Relaxed structures from a DFT study of AlF3 adsorbed on Ir(111)

They can include metastable forms and reference structures, such as a clean host or a free molecule. Learned potentials proposed many of the starting structures, and made any amorphous part.

A slab (AlF3Ir96), relaxed in rev-vdW-DF2 with the first 64 atoms held:
100
Lattice="10.9144 0 0 -5.4572 9.4522 0 0 0 27.5" pbc="T T F"
Ir 1.364 0.788 6
Ir 4.093 0.788 6
Ir 6.822 0.788 6
Ir 9.55 0.788 6
Ir 0 3.151 6
Ir 2.729 3.151 6
Ir 5.457 3.151 6
Ir 8.186 3.151 6
Ir -1.364 5.514 6
Ir 1.364 5.514 6
Ir 4.093 5.514 6
Ir 6.822 5.514 6
Ir -2.729 7.877 6
Ir 0 7.877 6
Ir 2.729 7.877 6
Ir 5.457 7.877 6
Ir 0 0 8.228
Ir 2.729 0 8.228
Ir 5.457 0 8.228
Ir 8.186 0 8.228
Ir -1.364 2.363 8.228
Ir 1.364 2.363 8.228
Ir 4.093 2.363 8.228
Ir 6.822 2.363 8.228
Ir -2.729 4.726 8.228
Ir 0 4.726 8.228
Ir 2.729 4.726 8.228
Ir 5.457 4.726 8.228
Ir -4.093 7.089 8.228
Ir -1.364 7.089 8.228
Ir 1.364 7.089 8.228
Ir 4.093 7.089 8.228
Ir 0 1.575 10.456
Ir 2.729 1.575 10.456
Ir 5.457 1.575 10.456
Ir 8.186 1.575 10.456
Ir -1.364 3.938 10.456
Ir 1.364 3.938 10.456
Ir 4.093 3.938 10.456
Ir 6.822 3.938 10.456
Ir -2.729 6.301 10.456
Ir 0 6.301 10.456
Ir 2.729 6.301 10.456
Ir 5.457 6.301 10.456
Ir -4.093 8.665 10.456
Ir -1.364 8.665 10.456
Ir 1.364 8.665 10.456
Ir 4.093 8.665 10.456
Ir 1.364 0.788 12.684
Ir 4.093 0.788 12.684
Ir 6.822 0.788 12.684
Ir 9.55 0.788 12.684
Ir 0 3.151 12.684
Ir 2.729 3.151 12.684
Ir 5.457 3.151 12.684
Ir 8.186 3.151 12.684
Ir -1.364 5.514 12.684
Ir 1.364 5.514 12.684
Ir 4.093 5.514 12.684
Ir 6.822 5.514 12.684
Ir -2.729 7.877 12.684
Ir 0 7.877 12.684
Ir 2.729 7.877 12.684
Ir 5.457 7.877 12.684
Ir 0.006 0.004 14.899
Ir 2.732 0.003 14.9
Ir -1.356 2.364 14.895
Ir 1.371 2.356 14.876
Ir 4.095 2.363 14.893
Ir 6.826 2.364 14.899
Ir -2.72 4.723 14.902
Ir 0.011 4.724 14.919
Ir 2.725 4.723 14.919
Ir 5.455 4.722 14.905
Ir -4.089 7.09 14.892
Ir -1.351 7.081 14.919
Ir 1.369 7.078 14.933
Ir 4.088 7.081 14.916
Ir 0.004 9.45 14.896
Ir 2.733 9.45 14.896
Ir 0.015 1.578 17.079
Ir 2.737 1.577 17.078
Ir 5.469 1.571 17.079
Ir 8.199 1.571 17.081
Ir -1.368 3.919 17.081
Ir 1.376 3.919 17.128
Ir 4.12 3.916 17.083
Ir 6.834 3.933 17.083
Ir -2.735 6.298 17.077
Ir -0.025 6.313 17.113
Ir 2.776 6.31 17.111
Ir 5.486 6.3 17.076
Ir -4.082 8.664 17.079
Ir -1.36 8.679 17.079
Ir 1.377 8.689 17.077
Ir 4.112 8.676 17.078
Al 1.374 4.994 19.426
F 0.03 6.108 19.394
F 2.722 6.104 19.393
F 1.372 3.981 20.736

A slab (AlF3Ir96), relaxed in rev-vdW-DF2 with the first 64 atoms held:
100
Lattice="10.9144 0 0 -5.4572 9.4522 0 0 0 27.5" pbc="T T F"
Ir 1.364 0.788 6
Ir 4.093 0.788 6
Ir 6.822 0.788 6
Ir 9.55 0.788 6
Ir 0 3.151 6
Ir 2.729 3.151 6
Ir 5.457 3.151 6
Ir 8.186 3.151 6
Ir -1.364 5.514 6
Ir 1.364 5.514 6
Ir 4.093 5.514 6
Ir 6.822 5.514 6
Ir -2.729 7.877 6
Ir 0 7.877 6
Ir 2.729 7.877 6
Ir 5.457 7.877 6
Ir 0 0 8.228
Ir 2.729 0 8.228
Ir 5.457 0 8.228
Ir 8.186 0 8.228
Ir -1.364 2.363 8.228
Ir 1.364 2.363 8.228
Ir 4.093 2.363 8.228
Ir 6.822 2.363 8.228
Ir -2.729 4.726 8.228
Ir 0 4.726 8.228
Ir 2.729 4.726 8.228
Ir 5.457 4.726 8.228
Ir -4.093 7.089 8.228
Ir -1.364 7.089 8.228
Ir 1.364 7.089 8.228
Ir 4.093 7.089 8.228
Ir 0 1.575 10.456
Ir 2.729 1.575 10.456
Ir 5.457 1.575 10.456
Ir 8.186 1.575 10.456
Ir -1.364 3.938 10.456
Ir 1.364 3.938 10.456
Ir 4.093 3.938 10.456
Ir 6.822 3.938 10.456
Ir -2.729 6.301 10.456
Ir 0 6.301 10.456
Ir 2.729 6.301 10.456
Ir 5.457 6.301 10.456
Ir -4.093 8.665 10.456
Ir -1.364 8.665 10.456
Ir 1.364 8.665 10.456
Ir 4.093 8.665 10.456
Ir 1.364 0.788 12.684
Ir 4.093 0.788 12.684
Ir 6.822 0.788 12.684
Ir 9.55 0.788 12.684
Ir 0 3.151 12.684
Ir 2.729 3.151 12.684
Ir 5.457 3.151 12.684
Ir 8.186 3.151 12.684
Ir -1.364 5.514 12.684
Ir 1.364 5.514 12.684
Ir 4.093 5.514 12.684
Ir 6.822 5.514 12.684
Ir -2.729 7.877 12.684
Ir 0 7.877 12.684
Ir 2.729 7.877 12.684
Ir 5.457 7.877 12.684
Ir 2.735 0.012 14.924
Ir 5.459 0.012 14.924
Ir -1.36 2.361 14.893
Ir 1.375 2.359 14.91
Ir 4.097 2.368 14.933
Ir 6.819 2.358 14.908
Ir 0.009 4.723 14.899
Ir 2.73 4.721 14.889
Ir 5.463 4.718 14.89
Ir 8.185 4.721 14.896
Ir -1.36 7.088 14.893
Ir 1.371 7.084 14.901
Ir 4.097 7.082 14.899
Ir 6.822 7.082 14.901
Ir -5.453 9.447 14.897
Ir 2.732 9.447 14.9
Ir 2.707 1.547 17.114
Ir 5.504 1.545 17.115
Ir -0.005 1.562 17.075
Ir 8.216 1.566 17.075
Ir -1.353 3.93 17.079
Ir 1.364 3.947 17.076
Ir 6.846 3.944 17.074
Ir 4.103 3.953 17.131
Ir -2.716 6.291 17.08
Ir 0.01 6.292 17.08
Ir 2.746 6.287 17.081
Ir 5.465 6.288 17.083
Ir -4.091 8.64 17.079
Ir -1.351 8.629 17.076
Ir 1.387 8.638 17.081
Ir 4.106 8.652 17.081
F 2.759 1.754 19.396
F 5.457 1.754 19.394
Al 4.108 2.863 19.422
F 4.11 3.876 20.731

A slab (AlF3Ir96), relaxed in rev-vdW-DF2 with the first 64 atoms held:
100
Lattice="10.9144 0 0 -5.4572 9.4522 0 0 0 27.5" pbc="T T F"
Ir 1.364 0.788 6
Ir 4.093 0.788 6
Ir 6.822 0.788 6
Ir 9.55 0.788 6
Ir 0 3.151 6
Ir 2.729 3.151 6
Ir 5.457 3.151 6
Ir 8.186 3.151 6
Ir -1.364 5.514 6
Ir 1.364 5.514 6
Ir 4.093 5.514 6
Ir 6.822 5.514 6
Ir -2.729 7.877 6
Ir 0 7.877 6
Ir 2.729 7.877 6
Ir 5.457 7.877 6
Ir 0 0 8.228
Ir 2.729 0 8.228
Ir 5.457 0 8.228
Ir 8.186 0 8.228
Ir -1.364 2.363 8.228
Ir 1.364 2.363 8.228
Ir 4.093 2.363 8.228
Ir 6.822 2.363 8.228
Ir -2.729 4.726 8.228
Ir 0 4.726 8.228
Ir 2.729 4.726 8.228
Ir 5.457 4.726 8.228
Ir -4.093 7.089 8.228
Ir -1.364 7.089 8.228
Ir 1.364 7.089 8.228
Ir 4.093 7.089 8.228
Ir 0 1.575 10.456
Ir 2.729 1.575 10.456
Ir 5.457 1.575 10.456
Ir 8.186 1.575 10.456
Ir -1.364 3.938 10.456
Ir 1.364 3.938 10.456
Ir 4.093 3.938 10.456
Ir 6.822 3.938 10.456
Ir -2.729 6.301 10.456
Ir 0 6.301 10.456
Ir 2.729 6.301 10.456
Ir 5.457 6.301 10.456
Ir -4.093 8.665 10.456
Ir -1.364 8.665 10.456
Ir 1.364 8.665 10.456
Ir 4.093 8.665 10.456
Ir 1.364 0.788 12.684
Ir 4.093 0.788 12.684
Ir 6.822 0.788 12.684
Ir 9.55 0.788 12.684
Ir 0 3.151 12.684
Ir 2.729 3.151 12.684
Ir 5.457 3.151 12.684
Ir 8.186 3.151 12.684
Ir -1.364 5.514 12.684
Ir 1.364 5.514 12.684
Ir 4.093 5.514 12.684
Ir 6.822 5.514 12.684
Ir -2.729 7.877 12.684
Ir 0 7.877 12.684
Ir 2.729 7.877 12.684
Ir 5.457 7.877 12.684
Ir -1.358 2.358 14.901
Ir 1.369 2.356 14.899
Ir 4.094 2.357 14.901
Ir 6.826 2.361 14.893
Ir -2.726 4.738 14.924
Ir 0.003 4.721 14.9
Ir 2.734 4.721 14.897
Ir 5.464 4.738 14.924
Ir -4.088 7.094 14.933
Ir -1.366 7.084 14.909
Ir 1.369 7.087 14.893
Ir 4.104 7.084 14.91
Ir -5.455 9.447 14.889
Ir -2.723 9.444 14.89
Ir -0.001 9.447 14.897
Ir 2.737 9.449 14.899
Ir 0.018 1.561 17.081
Ir 2.737 1.561 17.082
Ir 5.47 1.565 17.08
Ir 8.196 1.566 17.08
Ir -1.342 3.912 17.08
Ir 1.378 3.926 17.081
Ir 4.095 3.914 17.08
Ir 6.835 3.902 17.076
Ir -2.681 6.271 17.115
Ir 0.03 6.292 17.075
Ir 2.725 6.288 17.076
Ir 5.436 6.273 17.115
Ir -4.083 8.679 17.132
Ir -1.34 8.67 17.074
Ir 1.376 8.656 17.079
Ir 4.092 8.673 17.075
F -2.725 6.48 19.395
F 5.493 6.477 19.398
Al -4.075 7.587 19.422
F -4.072 8.604 20.729

A slab (AlF3Ir96), relaxed in rev-vdW-DF2 with the first 64 atoms held:
100
Lattice="10.9144 0 0 -5.4572 9.4522 0 0 0 27.5" pbc="T T F"
Ir 1.364 0.788 6
Ir 4.093 0.788 6
Ir 6.822 0.788 6
Ir 9.55 0.788 6
Ir 0 3.151 6
Ir 2.729 3.151 6
Ir 5.457 3.151 6
Ir 8.186 3.151 6
Ir -1.364 5.514 6
Ir 1.364 5.514 6
Ir 4.093 5.514 6
Ir 6.822 5.514 6
Ir -2.729 7.877 6
Ir 0 7.877 6
Ir 2.729 7.877 6
Ir 5.457 7.877 6
Ir 0 0 8.228
Ir 2.729 0 8.228
Ir 5.457 0 8.228
Ir 8.186 0 8.228
Ir -1.364 2.363 8.228
Ir 1.364 2.363 8.228
Ir 4.093 2.363 8.228
Ir 6.822 2.363 8.228
Ir -2.729 4.726 8.228
Ir 0 4.726 8.228
Ir 2.729 4.726 8.228
Ir 5.457 4.726 8.228
Ir -4.093 7.089 8.228
Ir -1.364 7.089 8.228
Ir 1.364 7.089 8.228
Ir 4.093 7.089 8.228
Ir 0 1.575 10.456
Ir 2.729 1.575 10.456
Ir 5.457 1.575 10.456
Ir 8.186 1.575 10.456
Ir -1.364 3.938 10.456
Ir 1.364 3.938 10.456
Ir 4.093 3.938 10.456
Ir 6.822 3.938 10.456
Ir -2.729 6.301 10.456
Ir 0 6.301 10.456
Ir 2.729 6.301 10.456
Ir 5.457 6.301 10.456
Ir -4.093 8.665 10.456
Ir -1.364 8.665 10.456
Ir 1.364 8.665 10.456
Ir 4.093 8.665 10.456
Ir 1.364 0.788 12.684
Ir 4.093 0.788 12.684
Ir 6.822 0.788 12.684
Ir 9.55 0.788 12.684
Ir 0 3.151 12.684
Ir 2.729 3.151 12.684
Ir 5.457 3.151 12.684
Ir 8.186 3.151 12.684
Ir -1.364 5.514 12.684
Ir 1.364 5.514 12.684
Ir 4.093 5.514 12.684
Ir 6.822 5.514 12.684
Ir -2.729 7.877 12.684
Ir 0 7.877 12.684
Ir 2.729 7.877 12.684
Ir 5.457 7.877 12.684
Ir 0.003 -0.001 14.898
Ir 2.736 0.004 14.91
Ir 5.459 -0.001 14.889
Ir 8.186 0 14.898
Ir 1.381 2.356 14.924
Ir 4.103 2.357 14.934
Ir 6.823 2.362 14.888
Ir 9.549 2.359 14.902
Ir 0.004 4.724 14.896
Ir 2.744 4.715 14.924
Ir 5.457 4.717 14.91
Ir 8.185 4.719 14.897
Ir -4.088 7.086 14.892
Ir -1.359 7.093 14.897
Ir 1.367 7.092 14.902
Ir 4.095 7.087 14.898
Ir -0.009 1.566 17.08
Ir 2.704 1.554 17.113
Ir 5.489 1.557 17.133
Ir 8.189 1.569 17.083
Ir -1.356 3.934 17.08
Ir 1.349 3.947 17.079
Ir 6.853 3.935 17.075
Ir 4.099 3.97 17.113
Ir -2.717 6.295 17.079
Ir 0.008 6.296 17.08
Ir 2.732 6.313 17.08
Ir 5.474 6.31 17.075
Ir -4.092 8.646 17.075
Ir -1.346 8.639 17.074
Ir 1.372 8.665 17.084
Ir 4.102 8.659 17.08
F 2.911 1.488 19.395
Al 4.546 2.1 19.423
F 4.261 3.822 19.395
F 5.422 1.592 20.733

A slab (AlF3Ir96), relaxed in rev-vdW-DF2 with the first 64 atoms held:
100
Lattice="10.9144 0 0 -5.4572 9.4522 0 0 0 27.5" pbc="T T F"
Ir 1.364 0.788 6
Ir 4.093 0.788 6
Ir 6.822 0.788 6
Ir 9.55 0.788 6
Ir 0 3.151 6
Ir 2.729 3.151 6
Ir 5.457 3.151 6
Ir 8.186 3.151 6
Ir -1.364 5.514 6
Ir 1.364 5.514 6
Ir 4.093 5.514 6
Ir 6.822 5.514 6
Ir -2.729 7.877 6
Ir 0 7.877 6
Ir 2.729 7.877 6
Ir 5.457 7.877 6
Ir 0 0 8.228
Ir 2.729 0 8.228
Ir 5.457 0 8.228
Ir 8.186 0 8.228
Ir -1.364 2.363 8.228
Ir 1.364 2.363 8.228
Ir 4.093 2.363 8.228
Ir 6.822 2.363 8.228
Ir -2.729 4.726 8.228
Ir 0 4.726 8.228
Ir 2.729 4.726 8.228
Ir 5.457 4.726 8.228
Ir -4.093 7.089 8.228
Ir -1.364 7.089 8.228
Ir 1.364 7.089 8.228
Ir 4.093 7.089 8.228
Ir 0 1.575 10.456
Ir 2.729 1.575 10.456
Ir 5.457 1.575 10.456
Ir 8.186 1.575 10.456
Ir -1.364 3.938 10.456
Ir 1.364 3.938 10.456
Ir 4.093 3.938 10.456
Ir 6.822 3.938 10.456
Ir -2.729 6.301 10.456
Ir 0 6.301 10.456
Ir 2.729 6.301 10.456
Ir 5.457 6.301 10.456
Ir -4.093 8.665 10.456
Ir -1.364 8.665 10.456
Ir 1.364 8.665 10.456
Ir 4.093 8.665 10.456
Ir 1.364 0.788 12.684
Ir 4.093 0.788 12.684
Ir 6.822 0.788 12.684
Ir 9.55 0.788 12.684
Ir 0 3.151 12.684
Ir 2.729 3.151 12.684
Ir 5.457 3.151 12.684
Ir 8.186 3.151 12.684
Ir -1.364 5.514 12.684
Ir 1.364 5.514 12.684
Ir 4.093 5.514 12.684
Ir 6.822 5.514 12.684
Ir -2.729 7.877 12.684
Ir 0 7.877 12.684
Ir 2.729 7.877 12.684
Ir 5.457 7.877 12.684
Ir 0.004 0.008 14.916
Ir 2.731 0.004 14.905
Ir -1.353 2.364 14.932
Ir 1.365 2.368 14.919
Ir 4.093 2.361 14.893
Ir 6.825 2.36 14.896
Ir -2.715 4.719 14.919
Ir 0.007 4.717 14.919
Ir 2.738 4.724 14.876
Ir 5.456 4.721 14.9
Ir -1.357 7.083 14.902
Ir 1.367 7.082 14.895
Ir 4.092 7.082 14.899
Ir 6.822 7.086 14.892
Ir 0.002 9.448 14.899
Ir 2.733 9.45 14.896
Ir 0.016 1.529 17.111
Ir 2.761 1.563 17.083
Ir 5.467 1.567 17.079
Ir 8.171 1.552 17.077
Ir 1.387 3.938 17.129
Ir 4.096 3.931 17.078
Ir 6.811 3.928 17.079
Ir -1.387 3.954 17.113
Ir -2.729 6.309 17.077
Ir 0.015 6.314 17.081
Ir 2.734 6.287 17.079
Ir 5.463 6.292 17.079
Ir -4.077 8.64 17.076
Ir 4.093 8.642 17.078
Ir -1.354 8.656 17.083
Ir 1.375 8.655 17.08
F 0.169 1.68 19.395
Al 0.455 3.402 19.427
F -1.181 4.011 19.395
F 1.332 3.91 20.736
